Relaxed structures: AgGa2PSe2

In AgGa2PSe2, every Ag atom was replaced by Li, Cu or Au. Each began in the structure of AgGa2PSe2, and the atoms and the lattice relaxed within its symmetry.

AgGa2PSe2 (I-4m2), relaxed in LDA (GPAW):
{"group": "I-4m2", "cell": {"a": 3.894, "c": 17.736}, "sites": [["Ag", "2a", 0, 0, 0], ["Ga", "4e", 0, 0, 0.3252], ["P", "2c", 0, 0.5, 0.25], ["Se", "4f", 0, 0.5, 0.5934]]}

LiGa2PSe2 (I-4m2), relaxed in PBEsol (VASP):
{"group": "I-4m2", "cell": {"a": 3.88, "c": 17.434}, "sites": [["Ga", "4e", 0, 0, 0.3268], ["Li", "2a", 0, 0, 0], ["P", "2c", 0, 0.5, 0.25], ["Se", "4f", 0, 0.5, 0.5898]]}

LiGa2PSe2 (I-4m2), relaxed in LDA (GPAW):
{"group": "I-4m2", "cell": {"a": 3.864, "c": 17.239}, "sites": [["Ga", "4e", 0, 0, 0.3279], ["Li", "2a", 0, 0, 0], ["P", "2c", 0, 0.5, 0.25], ["Se", "4f", 0, 0.5, 0.5882]]}

CuGa2PSe2 (I-4m2), relaxed in LDA (GPAW):
{"group": "I-4m2", "cell": {"a": 3.87, "c": 16.542}, "sites": [["Cu", "2a", 0, 0, 0], ["Ga", "4e", 0, 0, 0.331], ["P", "2c", 0, 0.5, 0.25], ["Se", "4f", 0, 0.5, 0.5801]]}

AuGa2PSe2 (I-4m2), unstable to distortion according to a learned potential, relaxed in PBEsol (VASP):
{"group": "I-4m2", "cell": {"a": 3.927, "c": 17.746}, "sites": [["Au", "2a", 0, 0, 0], ["Ga", "4e", 0, 0, 0.3248], ["P", "2c", 0, 0.5, 0.25], ["Se", "4f", 0, 0.5, 0.5929]]}

AuGa2PSe2 (I-4m2), unstable to distortion according to a learned potential, relaxed in LDA (GPAW):
{"group": "I-4m2", "cell": {"a": 3.914, "c": 17.614}, "sites": [["Au", "2a", 0, 0, 0], ["Ga", "4e", 0, 0, 0.3254], ["P", "2c", 0, 0.5, 0.25], ["Se", "4f", 0, 0.5, 0.5924]]}

AuGa2PSe2 (I-4m2), held on the lattice of AgGa2PSe2, relaxed in r2SCAN (VASP):
{"group": "I-4m2", "cell": {"a": 3.911, "c": 18.248}, "sites": [["Au", "2a", 0, 0, 0], ["Ga", "4e", 0, 0, 0.324], ["P", "2c", 0, 0.5, 0.25], ["Se", "4f", 0, 0.5, 0.5953]]}

AuGa2PSe2 (I-4m2), held on the lattice of AgGa2PSe2, relaxed in PBEsol (VASP):
{"group": "I-4m2", "cell": {"a": 3.908, "c": 17.958}, "sites": [["Au", "2a", 0, 0, 0], ["Ga", "4e", 0, 0, 0.3247], ["P", "2c", 0, 0.5, 0.25], ["Se", "4f", 0, 0.5, 0.5931]]}

AuGa2PSe2 (I-4m2), held on the lattice of AgGa2PSe2, relaxed in LDA (GPAW):
{"group": "I-4m2", "cell": {"a": 3.894, "c": 17.736}, "sites": [["Au", "2a", 0, 0, 0], ["Ga", "4e", 0, 0, 0.3254], ["P", "2c", 0, 0.5, 0.25], ["Se", "4f", 0, 0.5, 0.5925]]}
